Relaxed structures from a DFT study of the reaction O-SiH(NMe2)2* → O-SiH2(NMe2)* + MeN=CH2 (β-hydride elimination; following O-H* + SiH(NMe2)3 → O-SiH(NMe2)2* + HNMe2; the grafted Si is bonded to one O of the surface) on α-cristobalite SiO2(101) with 4.9 single silanols per nm²

They can include metastable forms and reference structures, such as a clean host or a free molecule. Learned potentials proposed many of the starting structures, and made any amorphous part.

A slab (C2H23NO64Si33), relaxed in r2SCAN+rVV10 with the first 40 atoms held:
123
Lattice="12.8567 0 0 -2.0524 12.6918 0 0 0 25" pbc="T T F"
H 7.08 2.814 6
H 3.353 5.987 6
H -0.375 9.16 6
H 8.755 12.333 6
H 1.73 0.184 6.474
H 10.859 3.357 6.474
H 7.132 6.53 6.474
H 3.405 9.703 6.474
O 5.86 1.102 7.332
O 2.133 4.275 7.332
O 11.262 7.448 7.332
O 7.535 10.621 7.332
Si 6.589 2.542 7.355
Si 2.862 5.715 7.355
Si -0.866 8.888 7.355
Si 8.264 12.061 7.355
Si 2.254 0.295 7.843
O 9.267 0.518 7.774
Si 11.383 3.467 7.843
O 5.539 3.691 7.774
Si 7.656 6.64 7.843
O 1.812 6.864 7.774
Si 3.929 9.813 7.843
O 10.941 10.037 7.774
O 0 2.816 7.898
O 9.129 5.989 7.898
O 5.402 9.162 7.898
O 1.675 12.335 7.898
Si 5.232 0.017 8.345
O 2.383 1.84 8.29
Si 1.505 3.19 8.345
O 11.512 5.013 8.29
Si 10.634 6.363 8.345
O 7.785 8.186 8.29
Si 6.907 9.536 8.345
O 4.058 11.358 8.29
O 7.806 2.577 8.414
O 4.078 5.75 8.414
O 0.351 8.923 8.414
O 9.481 12.096 8.414
Si 9.107 1.721 8.848
Si 10.775 11.238 8.85
O 10.408 2.678 8.863
Si 5.377 4.888 8.853
O 6.678 5.846 8.864
Si 1.651 8.068 8.861
O 2.956 9.019 8.863
O -0.774 12.188 8.865
O 5.283 0.648 9.826
O 1.533 3.826 9.826
O 10.663 7.005 9.823
O 6.902 10.166 9.832
O 8.931 1.149 10.347
O 5.182 4.285 10.34
O 10.525 10.67 10.34
O 1.467 7.545 10.382
O 0.08 2.155 11.236
O 9.172 5.355 11.216
O 1.769 11.645 11.195
Si 4.594 0.375 11.253
Si 0.871 3.569 11.269
Si 9.98 6.758 11.257
O 5.484 8.516 11.307
Si 6.264 9.935 11.293
O 3.559 1.578 11.558
O -0.139 4.781 11.611
O 8.974 7.971 11.595
O 5.258 11.148 11.648
Si 9.407 1.384 11.876
Si 5.647 4.487 11.879
Si 1.919 7.738 11.931
Si 11.048 10.857 11.859
O -0.336 10.226 11.995
O 10.867 0.758 12.147
O 7.131 3.902 12.127
O 9.534 2.953 12.239
O 5.74 6.055 12.235
O 3.388 7.124 12.18
O -1.674 12.418 12.256
O 5.732 0.401 12.406
Si 12.42 1.114 12.374
O 2.03 3.563 12.399
Si 8.671 4.311 12.356
O 11.134 6.75 12.391
Si 4.949 7.449 12.411
O 2.012 9.289 12.387
O 7.449 9.969 12.392
Si 1.172 10.674 12.36
Si 3.345 2.674 12.732
O 8.334 0.637 12.822
O 4.612 3.677 12.828
Si -0.392 5.904 12.751
Si 8.752 9.086 12.751
O 10.033 10.07 12.845
Si 5.042 12.295 12.766
O 0.862 6.92 12.85
O 1.233 11.503 13.747
O -0.198 1.796 13.838
O 8.89 5.003 13.818
O 5.184 8.037 13.905
H 3.184 0.923 14.087
O 3.031 1.881 14.122
H 0.713 1.761 14.163
H 9.795 4.964 14.158
O -0.736 5.177 14.169
H 6.099 8.197 14.175
O 8.402 8.352 14.162
O 4.88 11.607 14.216
H -0.384 4.291 14.305
H 8.71 7.446 14.277
H 1.886 11.28 14.493
H 3.556 9.196 15.051
H 1.867 9.098 15.57
Si 4.273 11.844 15.707
C 2.848 9.518 15.813
N 2.761 10.986 15.845
H 6.008 0.579 15.943
H 0.832 11.052 16.67
H 5.27 11.333 16.677
H 3.165 9.113 16.782
C 1.828 11.452 16.876
H 1.767 12.541 16.864
H 2.125 11.126 17.88

A slab (C2H23NO64Si33), relaxed in r2SCAN+rVV10 with the first 40 atoms held:
123
Lattice="12.8567 0 0 -2.0524 12.6918 0 0 0 25" pbc="T T F"
H 7.08 2.814 6
H 3.353 5.987 6
H -0.375 9.16 6
H 8.755 12.333 6
H 1.73 0.184 6.474
H 10.859 3.357 6.474
H 7.132 6.53 6.474
H 3.405 9.703 6.474
O 5.86 1.102 7.332
O 2.133 4.275 7.332
O 11.262 7.448 7.332
O 7.535 10.621 7.332
Si 6.589 2.542 7.355
Si 2.862 5.715 7.355
Si -0.866 8.888 7.355
Si 8.264 12.061 7.355
Si 2.254 0.295 7.843
O 9.267 0.518 7.774
Si 11.383 3.467 7.843
O 5.539 3.691 7.774
Si 7.656 6.64 7.843
O 1.812 6.864 7.774
Si 3.929 9.813 7.843
O 10.941 10.037 7.774
O 0 2.816 7.898
O 9.129 5.989 7.898
O 5.402 9.162 7.898
O 1.675 12.335 7.898
Si 5.232 0.017 8.345
O 2.383 1.84 8.29
Si 1.505 3.19 8.345
O 11.512 5.013 8.29
Si 10.634 6.363 8.345
O 7.785 8.186 8.29
Si 6.907 9.536 8.345
O 4.058 11.358 8.29
O 7.806 2.577 8.414
O 4.078 5.75 8.414
O 0.351 8.923 8.414
O 9.481 12.096 8.414
Si 9.108 1.722 8.846
O 10.408 2.678 8.863
Si 5.378 4.891 8.854
O 6.679 5.848 8.863
Si 1.648 8.064 8.852
O 2.953 9.018 8.865
Si 10.78 11.238 8.852
O -0.774 12.193 8.864
O 5.26 0.648 9.829
O 1.53 3.833 9.823
O 10.66 7.011 9.82
O 6.903 10.158 9.837
O 8.932 1.149 10.344
O 5.194 4.305 10.349
O 1.432 7.491 10.347
O 10.581 10.67 10.352
O 0.09 2.159 11.237
O 9.177 5.365 11.222
O 1.758 11.664 11.239
Si 4.591 0.392 11.27
Si 0.865 3.582 11.264
Si 9.98 6.771 11.256
O 5.475 8.526 11.324
Si 6.259 9.941 11.302
O 3.566 1.597 11.6
O -0.163 4.78 11.601
O 8.972 7.984 11.59
O 5.26 11.163 11.648
Si 9.411 1.389 11.87
Si 5.666 4.515 11.886
Si 1.925 7.676 11.879
Si 11.07 10.868 11.883
O 10.873 0.762 12.139
O 7.142 3.911 12.137
O 3.391 7.041 12.074
O -0.316 10.251 12.104
O 9.544 2.957 12.231
O 5.775 6.08 12.256
O 2.054 9.238 12.274
O -1.667 12.432 12.273
O 5.738 0.41 12.41
Si 12.424 1.126 12.377
O 2.027 3.6 12.39
Si 8.684 4.317 12.362
O 11.138 6.772 12.386
Si 4.918 7.443 12.401
O 7.441 9.971 12.409
Si 1.229 10.619 12.366
Si 3.344 2.726 12.742
Si -0.4 5.906 12.744
O 8.343 0.644 12.821
O 4.62 3.715 12.83
O 0.874 6.896 12.834
Si 8.754 9.091 12.754
O 10.029 10.085 12.841
Si 5.046 12.303 12.781
O -0.21 1.811 13.842
O 8.914 4.998 13.827
O 1.426 11.307 13.834
O 5.003 8.037 13.903
H 0.697 1.776 14.178
O 2.989 2.004 14.16
H 9.825 4.971 14.155
O -0.764 5.185 14.159
O 8.444 8.36 14.173
O 4.836 11.647 14.234
H 3.36 1.128 14.312
H -0.375 4.32 14.33
H 8.714 7.441 14.273
H 5.868 8.252 14.267
H 2.282 11.158 14.251
H 8.739 12.086 14.518
H 9.619 1.562 15.102
H 8.29 10.642 15.45
C 8.372 11.729 15.488
Si 5.623 11.494 15.689
N 7.091 12.325 15.827
H 5.904 10.055 15.877
C 9.208 1.074 15.994
H 8.214 1.487 16.176
H 9.122 11.986 16.245
H 4.659 12.033 16.675
H 9.848 1.335 16.844

A slab (C2H23NO64Si33), relaxed in r2SCAN+rVV10 with the first 40 atoms held:
123
Lattice="12.8567 0 0 -2.0524 12.6918 0 0 0 25" pbc="T T F"
H 7.08 2.814 6
H 3.353 5.987 6
H -0.375 9.16 6
H 8.755 12.333 6
H 1.73 0.184 6.474
H 10.859 3.357 6.474
H 7.132 6.53 6.474
H 3.405 9.703 6.474
O 5.86 1.102 7.332
O 2.133 4.275 7.332
O 11.262 7.448 7.332
O 7.535 10.621 7.332
Si 6.589 2.542 7.355
Si 2.862 5.715 7.355
Si -0.866 8.888 7.355
Si 8.264 12.061 7.355
Si 2.254 0.294 7.843
O 9.266 0.518 7.774
Si 11.383 3.467 7.843
O 5.539 3.691 7.774
Si 7.656 6.64 7.843
O 1.812 6.864 7.774
Si 3.929 9.813 7.843
O 10.942 10.037 7.774
O 0 2.816 7.898
O 9.129 5.989 7.898
O 5.402 9.162 7.898
O 1.675 12.335 7.898
Si 5.232 0.017 8.345
O 2.383 1.84 8.29
Si 1.505 3.19 8.345
O 11.512 5.013 8.29
Si 10.634 6.363 8.345
O 7.785 8.186 8.29
Si 6.907 9.536 8.345
O 4.058 11.358 8.29
O 7.806 2.577 8.414
O 4.078 5.75 8.414
O 0.351 8.923 8.414
O 9.48 12.096 8.414
Si 9.107 1.721 8.849
Si 10.775 11.238 8.85
O 10.408 2.677 8.863
Si 5.376 4.889 8.854
O 6.678 5.847 8.865
Si 1.651 8.068 8.861
O 2.957 9.018 8.863
O -0.775 12.188 8.866
O 5.284 0.648 9.826
O 1.533 3.827 9.826
O 10.664 7.006 9.822
O 6.903 10.166 9.832
O 8.932 1.149 10.348
O 5.182 4.287 10.342
O 10.525 10.669 10.34
O 1.466 7.545 10.382
O 0.081 2.155 11.237
O 9.173 5.355 11.216
O 1.77 11.645 11.194
Si 4.595 0.374 11.253
Si 0.871 3.569 11.27
Si 9.981 6.759 11.257
O 5.485 8.516 11.306
Si 6.265 9.935 11.293
O 3.561 1.578 11.559
O -0.138 4.781 11.613
O 8.974 7.972 11.595
O 5.259 11.148 11.646
Si 9.408 1.384 11.877
Si 5.647 4.488 11.88
Si 1.919 7.737 11.93
Si 11.049 10.856 11.859
O -0.335 10.226 11.994
O 10.868 0.759 12.148
O 7.132 3.903 12.128
O 9.534 2.952 12.239
O 5.74 6.056 12.239
O 3.388 7.124 12.177
O -1.673 12.418 12.255
O 5.732 0.4 12.407
Si 12.421 1.114 12.375
O 2.032 3.564 12.398
Si 8.672 4.311 12.356
O 11.135 6.751 12.391
Si 4.948 7.45 12.411
O 2.013 9.289 12.385
O 7.449 9.969 12.393
Si 1.173 10.674 12.358
Si 3.345 2.674 12.732
O 8.334 0.636 12.823
O 4.613 3.677 12.829
Si -0.391 5.905 12.751
Si 8.752 9.086 12.751
O 10.033 10.07 12.845
Si 5.043 12.294 12.766
O 0.863 6.92 12.85
O 1.235 11.502 13.746
O -0.194 1.794 13.839
O 8.893 5.004 13.818
O 5.179 8.04 13.905
H 3.185 0.924 14.088
O 3.03 1.882 14.122
H 0.717 1.759 14.162
H 9.798 4.964 14.157
O -0.738 5.181 14.171
H 6.093 8.198 14.178
O 8.403 8.352 14.163
O 4.882 11.602 14.215
H -0.379 4.299 14.313
H 8.713 7.447 14.28
H 1.891 11.281 14.489
H 3.542 9.18 15.061
H 1.843 9.108 15.551
Si 4.286 11.817 15.713
C 2.825 9.512 15.812
N 2.762 10.981 15.845
H 6.045 0.551 15.979
H 0.825 11.08 16.649
H 5.281 11.27 16.664
H 3.119 9.101 16.785
C 1.826 11.461 16.867
H 1.786 12.551 16.859
H 2.105 11.126 17.873

A slab (C2H23NO64Si33), relaxed in r2SCAN+rVV10 with the first 40 atoms held:
123
Lattice="12.8567 0 0 -2.0524 12.6918 0 0 0 25" pbc="T T F"
H 7.08 2.814 6
H 3.353 5.987 6
H -0.375 9.16 6
H 8.755 12.333 6
H 1.73 0.184 6.474
H 10.859 3.357 6.474
H 7.132 6.53 6.474
H 3.405 9.703 6.474
O 5.86 1.102 7.332
O 2.133 4.275 7.332
O 11.262 7.448 7.332
O 7.535 10.621 7.332
Si 6.589 2.542 7.355
Si 2.862 5.715 7.355
Si -0.866 8.888 7.355
Si 8.264 12.061 7.355
Si 2.254 0.294 7.843
O 9.266 0.518 7.774
Si 11.383 3.467 7.843
O 5.539 3.691 7.774
Si 7.656 6.64 7.843
O 1.812 6.864 7.774
Si 3.929 9.813 7.843
O 10.942 10.037 7.774
O 0 2.816 7.898
O 9.129 5.989 7.898
O 5.402 9.162 7.898
O 1.675 12.335 7.898
Si 5.232 0.017 8.345
O 2.383 1.84 8.29
Si 1.505 3.19 8.345
O 11.512 5.013 8.29
Si 10.634 6.363 8.345
O 7.785 8.186 8.29
Si 6.907 9.536 8.345
O 4.058 11.358 8.29
O 7.806 2.577 8.414
O 4.078 5.75 8.414
O 0.351 8.923 8.414
O 9.48 12.096 8.414
Si 5.377 4.891 8.847
Si 10.777 11.239 8.846
Si 9.108 1.719 8.85
O 10.407 2.678 8.862
O 6.678 5.85 8.865
Si 1.649 8.065 8.851
O 2.953 9.019 8.867
O -0.772 12.189 8.866
O 5.261 0.658 9.82
O 1.568 3.83 9.826
O 10.655 7 9.828
O 6.886 10.168 9.837
O 8.949 1.131 10.346
O 5.186 4.291 10.332
O 1.449 7.484 10.346
O 10.551 10.662 10.335
O 0.161 2.123 11.212
Si 4.656 0.419 11.291
Si 0.925 3.548 11.273
O 9.229 5.361 11.292
Si 10.032 6.766 11.297
Si 6.326 9.949 11.336
O 1.882 11.664 11.32
O 5.54 8.533 11.377
O 3.61 1.597 11.63
O -0.112 4.734 11.621
O 9.039 7.979 11.666
Si 5.714 4.481 11.848
Si -1.716 10.841 11.829
O 5.312 11.139 11.753
Si 9.488 1.364 11.857
Si 1.972 7.644 11.868
O -0.246 10.182 11.913
O 7.181 3.84 12.044
O 3.448 7.007 12.032
O 10.952 0.727 12.081
O 9.611 2.934 12.204
O 5.839 6.046 12.229
O -1.563 12.399 12.227
Si 12.502 1.078 12.343
O 2.099 9.197 12.3
Si 1.26 10.577 12.339
O 5.862 0.514 12.358
O 2.067 3.551 12.421
Si 8.706 4.264 12.364
O 11.226 6.749 12.388
Si 4.977 7.402 12.377
O 7.549 9.985 12.383
O 8.452 0.624 12.848
Si 3.407 2.717 12.788
O 4.676 3.727 12.829
Si -0.332 5.865 12.759
O 0.954 6.849 12.842
Si 8.855 9.126 12.802
Si 5.107 12.349 12.804
O 10.157 10.08 12.855
O -0.141 1.753 13.814
O 1.35 11.272 13.807
O 8.779 4.842 13.877
O 5.173 8.005 13.88
H 0.75 1.674 14.18
O 3.155 2.04 14.232
H 9.644 5.092 14.221
O -0.65 5.157 14.188
H -0.387 4.235 14.284
O 8.676 8.5 14.282
O 4.831 11.806 14.295
H 6.763 1.986 14.513
H 7.818 8.11 14.471
H 3.882 1.487 14.613
H 4.814 7.502 14.613
H 1.15 10.736 14.577
H 5.621 3.032 15.347
C 6.219 2.123 15.448
N 5.333 0.978 15.708
Si 4.084 12.118 15.703
H 3.063 11.09 16.004
H 6.946 2.275 16.257
H 3.95 2.088 16.841
H 5.123 12.102 16.767
C 4.571 1.194 16.946
H 3.91 0.346 17.135
H 5.222 1.334 17.82
